Relaxed structures from a DFT study of PH3 adsorbed on Al/Ni-terminated NiAl(110)

They can include metastable forms and reference structures, such as a clean host or a free molecule. Learned potentials proposed many of the starting structures, and made any amorphous part.

A slab (Al32H3Ni32P), relaxed in rev-vdW-DF2 with the first 32 atoms held:
68
Lattice="9.9787 0 0 -3.3262 9.408 0 0 0 22.5" pbc="T T F"
Ni 0 0 6
Al 2.495 0 6
Ni 4.989 0 6
Al 7.484 0 6
Al -0.832 2.352 6
Ni 1.663 2.352 6
Al 4.158 2.352 6
Ni 6.652 2.352 6
Ni -1.663 4.704 6
Al 0.832 4.704 6
Ni 3.326 4.704 6
Al 5.821 4.704 6
Al -2.495 7.056 6
Ni 0 7.056 6
Al 2.495 7.056 6
Ni 4.989 7.056 6
Al 0.832 1.176 8.037
Ni 3.326 1.176 8.037
Al 5.821 1.176 8.037
Ni 8.316 1.176 8.037
Ni 0 3.528 8.037
Al 2.495 3.528 8.037
Ni 4.989 3.528 8.037
Al 7.484 3.528 8.037
Al -0.832 5.88 8.037
Ni 1.663 5.88 8.037
Al 4.158 5.88 8.037
Ni 6.653 5.88 8.037
Ni -1.663 8.232 8.037
Al 0.832 8.232 8.037
Ni 3.326 8.232 8.037
Al 5.821 8.232 8.037
Ni 4.982 0.005 10.034
Ni 6.653 2.339 10.023
Ni 3.331 4.716 10.02
Ni 0.013 7.06 10.023
Ni 4.997 7.05 10.033
Ni 6.643 9.4 10.02
Al 2.491 0.003 10.053
Al -0.822 2.361 10.095
Ni 1.645 2.365 10.07
Al 4.154 2.354 10.052
Ni -1.64 4.687 10.067
Al 0.826 4.692 10.095
Al 5.827 4.702 10.053
Al -2.49 7.051 10.053
Al 2.503 7.066 10.052
Al 4.151 9.397 10.051
Ni 8.287 1.135 11.97
Ni 3.319 1.181 11.979
Ni 4.991 3.527 11.981
Ni 1.693 5.92 11.97
Ni 6.659 5.875 11.983
Ni -1.662 8.231 11.981
Ni 3.327 8.232 11.993
Al 0.827 1.134 12.113
Al 2.534 3.546 12.111
Al 7.447 3.514 12.112
Al -0.831 5.919 12.11
Al 5.811 1.173 12.171
Ni -0.004 3.531 12.203
Al 4.169 5.882 12.169
Al 0.831 8.242 12.171
Al 5.823 8.221 12.169
P 0.026 3.515 14.381
H 1.048 2.798 15.074
H 8.903 2.987 15.118
H 0.159 4.734 15.108

A slab (Al32H3Ni32P), relaxed in rev-vdW-DF2 with the first 32 atoms held:
68
Lattice="9.9787 0 0 -3.3262 9.408 0 0 0 22.5" pbc="T T F"
Ni 0 0 6
Al 2.495 0 6
Ni 4.989 0 6
Al 7.484 0 6
Al -0.832 2.352 6
Ni 1.663 2.352 6
Al 4.158 2.352 6
Ni 6.652 2.352 6
Ni -1.663 4.704 6
Al 0.832 4.704 6
Ni 3.326 4.704 6
Al 5.821 4.704 6
Al -2.495 7.056 6
Ni 0 7.056 6
Al 2.495 7.056 6
Ni 4.989 7.056 6
Al 0.832 1.176 8.037
Ni 3.326 1.176 8.037
Al 5.821 1.176 8.037
Ni 8.316 1.176 8.037
Ni 0 3.528 8.037
Al 2.495 3.528 8.037
Ni 4.989 3.528 8.037
Al 7.484 3.528 8.037
Al -0.832 5.88 8.037
Ni 1.663 5.88 8.037
Al 4.158 5.88 8.037
Ni 6.653 5.88 8.037
Ni -1.663 8.232 8.037
Al 0.832 8.232 8.037
Ni 3.326 8.232 8.037
Al 5.821 8.232 8.037
Ni 0.001 0.01 10.03
Al 4.171 2.343 10.044
Ni 1.647 2.356 10.042
Ni 6.661 2.357 10.03
Ni -1.655 4.691 10.042
Ni 3.301 4.72 10.048
Al 5.815 4.707 10.04
Ni 0.023 7.038 10.048
Ni 4.982 7.059 10.032
Al 7.47 7.066 10.044
Al -0.828 9.405 10.04
Ni 1.667 9.403 10.032
Al 7.486 0.004 10.06
Al -0.819 2.371 10.11
Al 0.823 4.693 10.075
Al 2.488 7.048 10.098
Ni 3.334 1.138 11.975
Ni 8.305 1.163 11.993
Al 2.603 3.452 12.039
Ni 5.022 3.536 11.971
Ni 6.613 5.876 11.975
Al -0.941 5.957 12.039
Ni -1.668 8.267 11.971
Ni 3.342 8.256 11.993
Ni 1.623 5.826 12.129
Al 0.834 1.16 12.15
Al 5.823 1.177 12.169
Ni 0.011 3.546 12.226
Al 7.467 3.526 12.15
Al 4.154 5.888 12.155
Al 0.839 8.232 12.155
Al 5.82 8.235 12.17
H -0.005 3.521 13.854
P 0.919 4.831 13.929
H 1.796 4.212 14.876
H 0.042 5.449 14.876
